Relaxed surfaces of PbMgCdO4 (Imma)

Miller indices refer to the conventional cell with roughly a = 6.4 Å, b = 6.7 Å, c = 9.1 Å. A slab's termination, or an adsorbate's site, needn't be the most stable one. Unless it was free, the lattice is the bulk crystal's, which may come from another functional.

A (121) slab with H2O added as an adsorbate (12 Cd, 2 H, 12 Mg, 49 O and 12 Pb atoms), relaxed in r2SCAN with the first 27 atoms held:
87
Lattice="10.9817 0 0 -3.687 12.2839 0 0 0 22.7882" pbc="T T F"
Mg 6.175 8.791 6.38
O 5.253 3.645 6.457
O 5.398 7.048 6.521
O 4.538 9.751 6.545
O 6.3 0.068 6.574
O 0.916 3.75 6.72
O -0.974 9.949 6.71
O 0.005 6.704 6.911
Cd 3.023 4.111 7.034
O 1.726 0.587 7.068
Cd 1.096 10.606 7.065
Pb -1.519 8.016 7.31
Pb 3.654 7.974 7.334
Pb 5.291 1.732 7.359
Pb 0.184 1.885 7.415
Mg -0.625 4.837 7.436
Cd 6.347 5.283 7.512
O 7.576 9.14 7.614
Mg -2.483 11.023 7.567
O 9.421 2.99 7.748
Cd 4.365 11.605 7.745
O 8.455 6.023 7.906
O 2.772 6.107 8.022
O 1.909 8.853 8.125
O 6.494 12.105 8.078
O 3.608 2.561 8.428
O 0.595 12.194 8.418
Mg 0.994 7.018 8.734
Mg 2.653 0.901 9.028
O 6.24 1.906 9.334
O 0.023 5.241 9.343
O -0.823 8.015 9.366
O 4.411 8.163 9.365
O 0.859 1.836 9.541
O 5.367 4.948 9.466
O -2.037 11.349 9.503
Cd 8.357 2.451 9.583
Cd 6.527 8.644 9.609
O 3.464 11.124 9.755
Pb -1.742 6.142 10.072
Pb 3.715 6.136 10.074
Pb 5.427 0.006 10.232
Pb 10.858 0.006 10.193
Mg 4.568 3.072 10.151
Mg 2.726 9.21 10.156
O 1.993 7.295 10.556
Cd -1.056 9.797 10.636
Cd 0.783 3.692 10.716
O 8.264 4.314 10.748
O 3.773 1.197 10.836
O 7.468 7.09 10.772
O 1.047 10.256 10.904
O 6.257 10.394 10.917
O 9.096 0.887 10.957
O 2.9 4.242 10.974
Mg 6.481 5.256 11.27
Mg 4.43 11.382 11.605
O 5.53 3.595 11.872
O 4.867 6.265 11.88
O -1.053 6.33 12.201
O 3.501 9.556 12.225
O 2.63 12.276 12.306
O 0.679 0.171 12.356
O -0.294 3.16 12.546
O -2.13 9.318 12.528
Cd 1.089 6.827 12.56
Mg 8.031 7.392 12.684
Cd 2.807 0.834 12.792
Mg 9.764 1.306 12.852
Pb 8.94 4.253 12.875
Pb 3.851 4.415 12.947
Pb 7.053 10.462 12.928
Pb 1.687 10.404 12.971
Cd 6.103 2.013 13.245
O 7.42 5.575 13.226
Cd 4.428 7.849 13.239
O 5.487 11.695 13.39
O 8.212 2.382 13.563
O 2.859 6.084 13.728
O 6.564 8.506 13.742
O 3.888 2.493 13.837
O 0.807 8.644 13.757
O -0.065 11.3 13.773
Mg -0.898 9.534 14.052
H 7.597 8.64 14.725
O -2.431 8.843 15.207
H -2.487 8.578 16.127

A (121) slab with H2O added as an adsorbate (12 Cd, 2 H, 12 Mg, 49 O and 12 Pb atoms), relaxed in r2SCAN with the first 27 atoms held:
87
Lattice="10.9817 0 0 -3.687 12.2839 0 0 0 22.7882" pbc="T T F"
Mg 6.175 8.791 6.38
O 5.253 3.645 6.457
O 5.398 7.048 6.521
O 4.538 9.751 6.545
O 6.3 0.068 6.574
O 0.916 3.75 6.72
O -0.974 9.949 6.71
O 0.005 6.704 6.911
Cd 3.023 4.111 7.034
O 1.726 0.587 7.068
Cd 1.096 10.606 7.065
Pb -1.519 8.016 7.31
Pb 3.654 7.974 7.334
Pb 5.291 1.732 7.359
Pb 0.184 1.885 7.415
Mg -0.625 4.837 7.436
Cd 6.347 5.283 7.512
O 7.576 9.14 7.614
Mg -2.483 11.023 7.567
O 9.421 2.99 7.748
Cd 4.365 11.605 7.745
O 8.455 6.023 7.906
O 2.772 6.107 8.022
O 1.909 8.853 8.125
O 6.494 12.105 8.078
O 3.608 2.561 8.428
O 0.595 12.194 8.418
Mg 0.981 7.011 8.736
Mg 2.66 0.902 9.028
O 6.245 1.924 9.326
O -0.02 5.252 9.357
O -0.851 8.011 9.375
O 4.408 8.155 9.374
O 0.868 1.832 9.539
O 5.379 5.004 9.514
O -2.014 11.341 9.501
Cd 8.361 2.474 9.594
Cd 6.52 8.66 9.607
O 3.47 11.134 9.725
Mg 4.58 3.082 10.131
Pb -1.809 6.141 10.072
Pb 3.696 6.137 10.105
Mg 2.737 9.217 10.134
Pb 5.442 0.02 10.221
Pb 10.884 0.004 10.191
O 1.973 7.303 10.548
Cd -1.038 9.793 10.64
Cd 0.757 3.695 10.708
O 3.78 1.187 10.831
O 8.195 4.329 10.765
O 7.414 7.11 10.81
O 9.123 0.897 10.939
O 2.888 4.192 10.871
O 1.068 10.263 10.924
O 6.317 10.407 10.921
Mg 6.401 5.295 11.375
Mg 4.491 11.402 11.548
O 5.482 3.583 11.887
O 4.661 6.21 12.056
O 3.586 9.584 12.118
O -1.113 6.351 12.196
O 6.391 0.03 12.255
O 0.731 0.129 12.37
O -0.352 3.152 12.502
Cd 1.036 6.728 12.477
O -2.014 9.313 12.628
Mg 8.043 7.418 12.715
Cd 2.84 0.764 12.789
Mg 9.727 1.317 12.855
Pb 3.715 4.247 12.909
Pb 8.905 4.261 12.88
Pb 1.851 10.43 12.937
Pb 7.088 10.469 12.967
O 7.397 5.594 13.247
Cd 6.095 2.009 13.285
Cd 4.605 8.002 13.282
O 5.496 11.713 13.364
O 8.19 2.392 13.577
O 2.257 5.419 13.735
O 6.641 8.547 13.651
O 1 8.6 13.755
O 0.129 11.304 13.802
O 3.921 2.354 13.852
Mg -0.644 9.558 13.915
H 2.876 6.573 14.607
H 2.363 8.01 14.729
O 3.177 7.492 14.932

A (121) slab with H2O added as an adsorbate (12 Cd, 2 H, 12 Mg, 49 O and 12 Pb atoms), relaxed in r2SCAN with the first 27 atoms held:
87
Lattice="10.9817 0 0 -3.687 12.2839 0 0 0 22.7882" pbc="T T F"
Mg 6.175 8.791 6.38
O 5.253 3.645 6.457
O 5.398 7.048 6.521
O 4.538 9.751 6.545
O 6.3 0.068 6.574
O 0.916 3.75 6.72
O -0.974 9.949 6.71
O 0.005 6.704 6.911
Cd 3.023 4.111 7.034
O 1.726 0.587 7.068
Cd 1.096 10.606 7.065
Pb -1.519 8.016 7.31
Pb 3.654 7.974 7.334
Pb 5.291 1.732 7.359
Pb 0.184 1.885 7.415
Mg -0.625 4.837 7.436
Cd 6.347 5.283 7.512
O 7.576 9.14 7.614
Mg -2.483 11.023 7.567
O 9.421 2.99 7.748
Cd 4.365 11.605 7.745
O 8.455 6.023 7.906
O 2.772 6.107 8.022
O 1.909 8.853 8.125
O 6.494 12.105 8.078
O 3.608 2.561 8.428
O 0.595 12.194 8.418
Mg 1.001 7.019 8.73
Mg 2.659 0.905 9.028
O 6.226 1.903 9.34
O 0.021 5.242 9.34
O -0.82 8.017 9.369
O 4.42 8.161 9.355
O 5.376 4.952 9.468
O -2.027 11.331 9.523
O 0.865 1.831 9.552
Cd 8.332 2.456 9.58
Cd 6.521 8.636 9.611
O 3.443 11.132 9.688
Pb -1.741 6.143 10.076
Pb 3.724 6.141 10.074
Pb 10.874 0.004 10.177
Mg 4.566 3.072 10.153
Mg 2.723 9.223 10.179
Pb 1.707 12.274 10.257
O 1.994 7.293 10.543
Cd -0.985 9.79 10.646
Cd 0.801 3.71 10.713
O 3.727 1.204 10.839
O 8.267 4.314 10.753
O 7.479 7.1 10.779
O 6.275 10.422 10.917
O 9.127 0.886 10.954
O 2.91 4.247 10.971
O 1.076 10.288 10.993
Mg 6.48 5.259 11.275
Mg 4.432 11.392 11.451
O 5.532 3.598 11.867
O 4.864 6.269 11.888
O 3.586 9.588 12.069
O 6.395 0.074 12.215
O -1.039 6.303 12.207
O 0.605 0.061 12.472
O -0.282 3.15 12.526
Cd 1.097 6.842 12.543
O -2.06 9.249 12.617
Mg 7.974 7.4 12.713
Cd 2.889 0.826 12.829
Mg 9.749 1.352 12.838
Pb 8.961 4.276 12.877
Pb 3.862 4.433 12.95
Pb 7.062 10.393 12.918
Pb 1.951 10.48 13.136
Cd 6.128 2.034 13.242
O 7.417 5.575 13.23
Cd 4.318 7.885 13.217
O 5.396 11.747 13.398
O 8.236 2.414 13.592
O 6.453 8.541 13.574
O 2.846 6.086 13.725
O 0.961 8.662 13.724
Mg -0.652 9.627 13.833
O 0.084 11.377 13.81
O 3.91 2.521 13.856
H 4.715 11.431 14.051
O 3.381 10.691 14.746
H 2.968 10.938 15.58

A (121) slab with H2O added as an adsorbate (12 Cd, 2 H, 12 Mg, 49 O and 12 Pb atoms), relaxed in r2SCAN with the first 27 atoms held:
87
Lattice="10.9817 0 0 -3.687 12.2839 0 0 0 22.7882" pbc="T T F"
Mg 6.175 8.791 6.38
O 5.253 3.645 6.457
O 5.398 7.048 6.521
O 4.538 9.751 6.545
O 6.3 0.068 6.574
O 0.916 3.75 6.72
O -0.974 9.949 6.71
O 0.005 6.704 6.911
Cd 3.023 4.111 7.034
O 1.726 0.587 7.068
Cd 1.096 10.606 7.065
Pb -1.519 8.016 7.31
Pb 3.654 7.974 7.334
Pb 5.291 1.732 7.359
Pb 0.184 1.885 7.415
Mg -0.625 4.837 7.436
Cd 6.347 5.283 7.512
O 7.576 9.14 7.614
Mg -2.483 11.023 7.567
O 9.421 2.99 7.748
Cd 4.365 11.605 7.745
O 8.455 6.023 7.906
O 2.772 6.107 8.022
O 1.909 8.853 8.125
O 6.494 12.105 8.078
O 3.608 2.561 8.428
O 0.595 12.194 8.418
Mg 0.987 7.021 8.74
Mg 2.655 0.9 9.03
O 6.252 1.912 9.323
O 0.015 5.243 9.344
O -0.83 8.011 9.37
O 4.409 8.161 9.371
O 0.856 1.828 9.542
O 5.361 4.948 9.463
O -2.03 11.341 9.508
Cd 8.37 2.441 9.589
Cd 6.517 8.692 9.642
O 3.484 11.12 9.756
Mg 4.572 3.072 10.143
Pb -1.765 6.135 10.056
Pb 3.702 6.128 10.06
Mg 2.716 9.222 10.14
Pb 5.449 0.015 10.223
Pb 7.177 12.274 10.209
O 1.991 7.306 10.568
Cd 0.766 3.687 10.71
O 8.25 4.311 10.749
Cd -1.07 9.781 10.655
O 3.793 1.212 10.823
O 7.438 7.082 10.755
O 1.036 10.272 10.886
O 9.104 0.883 10.967
O 2.886 4.233 10.955
O 6.316 10.4 11.004
Mg 6.465 5.253 11.267
Mg 4.479 11.365 11.629
O 5.517 3.595 11.87
O 4.835 6.239 11.886
O -1.094 6.342 12.185
O 3.476 9.585 12.209
O 6.362 0.016 12.28
O 0.695 0.245 12.359
O -0.304 3.183 12.551
Cd 1 6.9 12.557
Mg 8.026 7.39 12.646
O -2.156 9.278 12.558
Cd 2.787 0.935 12.763
Mg 9.763 1.325 12.854
Pb 8.922 4.26 12.878
Pb 3.82 4.426 12.927
Pb 1.68 10.459 12.947
Pb 7.177 10.562 13.087
Cd 6.094 2.018 13.235
O 7.41 5.589 13.233
Cd 4.173 7.802 13.167
O 5.523 11.7 13.435
O 8.205 2.39 13.569
O 6.372 8.409 13.637
O 2.764 6.084 13.7
O 0.712 8.744 13.743
O 0.011 11.458 13.729
O 3.872 2.541 13.858
Mg -0.94 9.788 14.066
H 6.524 8.372 14.59
O -2.618 10.244 15.014
H -2.761 10.901 15.699

A (121) slab with NH3 added as an adsorbate (12 Cd, 3 H, 12 Mg, 1 N, 48 O and 12 Pb atoms), relaxed in r2SCAN with the first 27 atoms held:
88
Lattice="10.9817 0 0 -3.687 12.2839 0 0 0 22.7882" pbc="T T F"
Mg 6.175 8.791 6.38
O 5.253 3.645 6.457
O 5.398 7.048 6.521
O 4.538 9.751 6.545
O 6.3 0.068 6.574
O 0.916 3.75 6.72
O -0.974 9.949 6.71
O 0.005 6.704 6.911
Cd 3.023 4.111 7.034
O 1.726 0.587 7.068
Cd 1.096 10.606 7.065
Pb -1.519 8.016 7.31
Pb 3.654 7.974 7.334
Pb 5.291 1.732 7.359
Pb 0.184 1.885 7.415
Mg -0.625 4.837 7.436
Cd 6.347 5.283 7.512
O 7.576 9.14 7.614
Mg -2.483 11.023 7.567
O 9.421 2.99 7.748
Cd 4.365 11.605 7.745
O 8.455 6.023 7.906
O 2.772 6.107 8.022
O 1.909 8.853 8.125
O 6.494 12.105 8.078
O 3.608 2.561 8.428
O 0.595 12.194 8.418
Mg 0.992 7.02 8.735
Mg 2.653 0.899 9.026
O 6.241 1.908 9.332
O 0.02 5.242 9.344
O -0.827 8.02 9.371
O 4.41 8.161 9.364
O 0.861 1.832 9.543
O 5.366 4.945 9.463
O -2.031 11.339 9.507
Cd 8.358 2.451 9.583
Cd 6.524 8.646 9.607
O 3.462 11.126 9.747
Mg 4.567 3.072 10.148
Pb -1.743 6.146 10.078
Pb 3.712 6.132 10.07
Pb 5.426 0.009 10.228
Pb 10.867 -0.001 10.201
Mg 2.724 9.213 10.151
O 1.991 7.297 10.553
Cd 0.778 3.691 10.713
O 8.261 4.315 10.749
Cd -1.07 9.787 10.669
O 3.771 1.2 10.833
O 7.462 7.089 10.771
O 1.039 10.262 10.905
O 6.264 10.396 10.916
O 9.103 0.889 10.953
O 2.895 4.238 10.967
Mg 6.476 5.25 11.266
Mg 4.438 11.389 11.589
O 5.526 3.591 11.87
O 4.856 6.249 11.877
O -1.051 6.323 12.206
O 3.507 9.565 12.195
O 6.332 0.008 12.29
O 0.677 0.147 12.37
O -0.292 3.156 12.546
Cd 1.084 6.835 12.551
O -2.123 9.302 12.594
Mg 7.959 7.41 12.692
Cd 2.798 0.842 12.781
Mg 9.761 1.303 12.852
Pb 8.943 4.257 12.872
Pb 3.843 4.414 12.941
Pb 7.016 10.427 12.95
Pb 1.717 10.421 12.959
Cd 6.105 2.018 13.243
O 7.42 5.575 13.239
Cd 4.398 7.843 13.229
O 5.471 11.705 13.391
O 8.215 2.389 13.571
O 2.844 6.081 13.726
O 6.494 8.495 13.678
O 3.882 2.496 13.837
O 0.841 8.661 13.753
O -0.016 11.341 13.778
Mg -0.841 9.587 14.042
H 7.923 8.694 15.273
N -2.139 8.959 15.661
H -1.772 8.141 16.139
H -2.321 9.643 16.389

A (121) slab with NH3 added as an adsorbate (12 Cd, 3 H, 12 Mg, 1 N, 48 O and 12 Pb atoms), relaxed in r2SCAN with the first 27 atoms held:
88
Lattice="10.9817 0 0 -3.687 12.2839 0 0 0 22.7882" pbc="T T F"
Mg 6.175 8.791 6.38
O 5.253 3.645 6.457
O 5.398 7.048 6.521
O 4.538 9.751 6.545
O 6.3 0.068 6.574
O 0.916 3.75 6.72
O -0.974 9.949 6.71
O 0.005 6.704 6.911
Cd 3.023 4.111 7.034
O 1.726 0.587 7.068
Cd 1.096 10.606 7.065
Pb -1.519 8.016 7.31
Pb 3.654 7.974 7.334
Pb 5.291 1.732 7.359
Pb 0.184 1.885 7.415
Mg -0.625 4.837 7.436
Cd 6.347 5.283 7.512
O 7.576 9.14 7.614
Mg -2.483 11.023 7.567
O 9.421 2.99 7.748
Cd 4.365 11.605 7.745
O 8.455 6.023 7.906
O 2.772 6.107 8.022
O 1.909 8.853 8.125
O 6.494 12.105 8.078
O 3.608 2.561 8.428
O 0.595 12.194 8.418
Mg 0.995 7.023 8.734
Mg 2.657 0.903 9.024
O 6.234 1.902 9.335
O 0.019 5.246 9.344
O -0.824 8.024 9.375
O 4.414 8.156 9.362
O 0.866 1.832 9.545
O 5.37 4.942 9.457
O -2.022 11.334 9.511
Cd 8.346 2.449 9.577
Cd 6.522 8.641 9.611
O 3.451 11.125 9.72
Mg 4.564 3.067 10.144
Pb -1.741 6.149 10.085
Pb 3.713 6.127 10.06
Pb 10.88 0.001 10.195
Mg 2.725 9.219 10.177
Pb 1.721 12.279 10.242
O 1.994 7.296 10.551
Cd 0.778 3.696 10.713
Cd -1.031 9.794 10.66
O 3.751 1.202 10.832
O 8.271 4.311 10.752
O 7.469 7.094 10.781
O 9.119 0.892 10.948
O 6.276 10.41 10.91
O 2.894 4.238 10.962
O 1.055 10.279 10.981
Mg 6.482 5.245 11.259
Mg 4.451 11.401 11.515
O 5.522 3.594 11.854
O 4.859 6.234 11.864
O 3.553 9.584 12.134
O 6.381 0.061 12.24
O -1.045 6.321 12.216
O 0.662 0.107 12.401
O -0.291 3.148 12.543
Cd 1.087 6.861 12.551
O -2.116 9.279 12.645
Mg 7.94 7.405 12.721
Cd 2.816 0.843 12.79
Mg 9.752 1.31 12.848
Pb 8.952 4.262 12.878
Pb 3.843 4.42 12.934
Pb 6.996 10.42 12.954
Pb 1.869 10.487 13.077
Cd 6.115 2.044 13.216
O 7.41 5.559 13.228
Cd 4.356 7.841 13.171
O 5.433 11.718 13.406
O 8.221 2.393 13.595
O 6.43 8.506 13.591
O 2.846 6.091 13.714
O 3.894 2.508 13.839
O 0.934 8.684 13.776
O 0.051 11.392 13.8
Mg -0.702 9.643 13.857
H 4.166 11.299 14.491
N 3.264 11.017 14.951
H 2.891 11.79 15.491
H 3.418 10.24 15.582

A (121) slab with NH3 added as an adsorbate (12 Cd, 3 H, 12 Mg, 1 N, 48 O and 12 Pb atoms), relaxed in r2SCAN with the first 27 atoms held:
88
Lattice="10.9817 0 0 -3.687 12.2839 0 0 0 22.7882" pbc="T T F"
Mg 6.175 8.791 6.38
O 5.253 3.645 6.457
O 5.398 7.048 6.521
O 4.538 9.751 6.545
O 6.3 0.068 6.574
O 0.916 3.75 6.72
O -0.974 9.949 6.71
O 0.005 6.704 6.911
Cd 3.023 4.111 7.034
O 1.726 0.587 7.068
Cd 1.096 10.606 7.065
Pb -1.519 8.016 7.31
Pb 3.654 7.974 7.334
Pb 5.291 1.732 7.359
Pb 0.184 1.885 7.415
Mg -0.625 4.837 7.436
Cd 6.347 5.283 7.512
O 7.576 9.14 7.614
Mg -2.483 11.023 7.567
O 9.421 2.99 7.748
Cd 4.365 11.605 7.745
O 8.455 6.023 7.906
O 2.772 6.107 8.022
O 1.909 8.853 8.125
O 6.494 12.105 8.078
O 3.608 2.561 8.428
O 0.595 12.194 8.418
Mg 0.982 7.01 8.738
Mg 2.66 0.903 9.028
O 6.245 1.925 9.327
O -0.02 5.25 9.356
O -0.849 8.009 9.373
O 4.408 8.156 9.372
O 0.867 1.833 9.539
O 5.379 5.006 9.514
O -2.015 11.344 9.499
Cd 8.361 2.476 9.594
Cd 6.521 8.658 9.607
O 3.47 11.133 9.724
Mg 4.581 3.086 10.129
Pb -1.804 6.141 10.076
Pb 3.695 6.139 10.106
Mg 2.738 9.214 10.134
Pb 5.442 0.019 10.221
Pb 10.883 0.006 10.19
O 1.971 7.302 10.553
Cd -1.033 9.795 10.627
Cd 0.758 3.696 10.711
O 3.782 1.189 10.832
O 8.193 4.33 10.767
O 7.417 7.109 10.811
O 9.119 0.895 10.939
O 2.889 4.19 10.862
O 1.07 10.263 10.922
O 6.315 10.408 10.919
Mg 6.398 5.299 11.376
Mg 4.491 11.397 11.547
O 5.477 3.587 11.89
O 4.661 6.218 12.054
O 3.593 9.578 12.113
O -1.103 6.349 12.2
O 6.392 0.023 12.258
O 0.73 0.129 12.369
O -0.356 3.145 12.5
Cd 1.06 6.728 12.506
O -2.016 9.312 12.606
Mg 8.046 7.419 12.712
Cd 2.843 0.762 12.789
Mg 9.721 1.317 12.852
Pb 3.707 4.244 12.906
Pb 8.907 4.263 12.878
Pb 1.854 10.419 12.935
Pb 7.089 10.468 12.961
Cd 6.094 2.007 13.278
O 7.399 5.597 13.253
Cd 4.6 7.999 13.292
O 5.495 11.71 13.368
O 8.188 2.395 13.585
O 2.249 5.388 13.749
O 6.651 8.551 13.662
O 1.002 8.603 13.757
O 0.13 11.305 13.805
O 3.927 2.348 13.856
Mg -0.644 9.558 13.884
H 2.993 6.578 14.868
N 3.344 7.526 15.11
H 2.508 8.11 15.089
H 3.761 7.54 16.031

A (121) slab with NH3 added as an adsorbate (12 Cd, 3 H, 12 Mg, 1 N, 48 O and 12 Pb atoms), relaxed in r2SCAN with the first 27 atoms held:
88
Lattice="10.9817 0 0 -3.687 12.2839 0 0 0 22.7882" pbc="T T F"
Mg 6.175 8.791 6.38
O 5.253 3.645 6.457
O 5.398 7.048 6.521
O 4.538 9.751 6.545
O 6.3 0.068 6.574
O 0.916 3.75 6.72
O -0.974 9.949 6.71
O 0.005 6.704 6.911
Cd 3.023 4.111 7.034
O 1.726 0.587 7.068
Cd 1.096 10.606 7.065
Pb -1.519 8.016 7.31
Pb 3.654 7.974 7.334
Pb 5.291 1.732 7.359
Pb 0.184 1.885 7.415
Mg -0.625 4.837 7.436
Cd 6.347 5.283 7.512
O 7.576 9.14 7.614
Mg -2.483 11.023 7.567
O 9.421 2.99 7.748
Cd 4.365 11.605 7.745
O 8.455 6.023 7.906
O 2.772 6.107 8.022
O 1.909 8.853 8.125
O 6.494 12.105 8.078
O 3.608 2.561 8.428
O 0.595 12.194 8.418
Mg 0.985 7.022 8.741
Mg 2.654 0.899 9.03
O 6.252 1.913 9.323
O 0.014 5.243 9.344
O -0.831 8.011 9.371
O 4.41 8.163 9.371
O 0.855 1.825 9.543
O 5.359 4.945 9.46
O -2.03 11.339 9.51
Cd 8.371 2.442 9.587
Cd 6.515 8.711 9.652
O 3.486 11.12 9.756
Mg 4.572 3.071 10.142
Pb -1.768 6.135 10.051
Pb 3.702 6.127 10.056
Mg 2.714 9.225 10.137
Pb 5.449 0.016 10.219
Pb 7.179 12.268 10.22
O 1.992 7.306 10.567
Cd 0.762 3.683 10.709
O 8.246 4.313 10.749
O 7.431 7.079 10.742
Cd -1.083 9.777 10.668
O 3.795 1.215 10.819
O 1.03 10.272 10.88
O 9.103 0.886 10.962
O 2.884 4.233 10.953
O 6.333 10.401 11.041
Mg 6.462 5.254 11.261
Mg 4.484 11.365 11.635
O 5.516 3.596 11.869
O 4.832 6.235 11.883
O -1.096 6.344 12.18
O 3.47 9.591 12.198
O 6.354 0.02 12.279
O 0.69 0.261 12.371
Cd 0.998 6.894 12.549
O -0.31 3.19 12.551
Mg 8.012 7.401 12.627
O -2.161 9.268 12.567
Cd 2.786 0.941 12.751
Mg 9.75 1.333 12.851
Pb 8.919 4.272 12.877
Pb 3.818 4.425 12.924
Pb 1.675 10.464 12.938
Cd 4.155 7.806 13.143
Cd 6.094 2.022 13.234
O 7.407 5.603 13.237
Pb 7.184 10.596 13.153
O 5.495 11.72 13.427
O 8.199 2.404 13.574
O 6.361 8.394 13.649
O 2.761 6.082 13.699
O 0.737 8.737 13.747
O -0.011 11.447 13.711
O 3.87 2.541 13.859
Mg -0.926 9.756 14.056
H 6.455 8.195 14.588
N -2.589 10.43 15.127
H -2.465 11.362 15.517
H 7.804 9.944 15.796

A (121) slab (12 Cd, 12 Mg, 48 O and 12 Pb atoms), relaxed in r2SCAN with the first 27 atoms held:
84
Lattice="10.9817 0 0 -3.687 12.2839 0 0 0 22.7882" pbc="T T F"
Mg 6.175 8.791 6.38
O 5.253 3.645 6.457
O 5.398 7.048 6.521
O 4.538 9.751 6.545
O 6.3 0.068 6.574
O 0.916 3.75 6.72
O -0.974 9.949 6.71
O 0.005 6.704 6.911
Cd 3.023 4.111 7.034
O 1.726 0.587 7.068
Cd 1.096 10.606 7.065
Pb -1.519 8.016 7.31
Pb 3.654 7.974 7.334
Pb 5.291 1.732 7.359
Pb 0.184 1.885 7.415
Mg -0.625 4.837 7.436
Cd 6.347 5.283 7.512
O 7.576 9.14 7.614
Mg -2.483 11.023 7.567
O 9.421 2.99 7.748
Cd 4.365 11.605 7.745
O 8.455 6.023 7.906
O 2.772 6.107 8.022
O 1.909 8.853 8.125
O 6.494 12.105 8.078
O 3.608 2.561 8.428
O 0.595 12.194 8.418
Mg 0.992 7.02 8.736
Mg 2.654 0.9 9.023
O 6.24 1.908 9.331
O 0.017 5.247 9.346
O -0.829 8.024 9.377
O 4.41 8.16 9.363
O 0.865 1.828 9.544
O 5.368 4.944 9.461
O -2.023 11.332 9.511
Cd 8.358 2.453 9.581
Cd 6.521 8.646 9.615
O 3.452 11.128 9.739
Mg 4.565 3.072 10.146
Pb -1.747 6.148 10.083
Pb 3.711 6.129 10.066
Mg 2.722 9.213 10.146
Pb 5.42 0.014 10.225
Pb 7.19 12.28 10.208
O 1.992 7.299 10.554
Cd 0.773 3.691 10.71
O 8.265 4.315 10.749
Cd -1.076 9.781 10.676
O 3.763 1.199 10.831
O 7.467 7.096 10.781
O 9.113 0.897 10.947
O 1.034 10.268 10.929
O 6.273 10.403 10.915
O 2.89 4.235 10.96
Mg 6.477 5.243 11.268
Mg 4.452 11.408 11.556
O 5.523 3.582 11.864
O 4.848 6.233 11.874
O -1.052 6.325 12.215
O 3.535 9.574 12.167
O 6.359 0.036 12.27
O 0.675 0.121 12.386
O -0.291 3.154 12.545
Cd 1.078 6.822 12.547
Mg 7.929 7.403 12.724
O -2.132 9.288 12.677
Cd 2.783 0.861 12.779
Mg 9.756 1.306 12.856
Pb 8.946 4.258 12.877
Pb 3.84 4.411 12.932
Pb 6.963 10.411 12.981
Pb 1.79 10.454 12.958
O 7.405 5.556 13.224
Cd 4.349 7.82 13.226
Cd 6.108 2.032 13.257
O 5.439 11.722 13.382
O 8.215 2.393 13.572
O 6.419 8.477 13.581
O 2.83 6.075 13.717
O 0.905 8.676 13.747
O 3.877 2.498 13.834
O 0.046 11.38 13.771
Mg -0.731 9.637 13.912
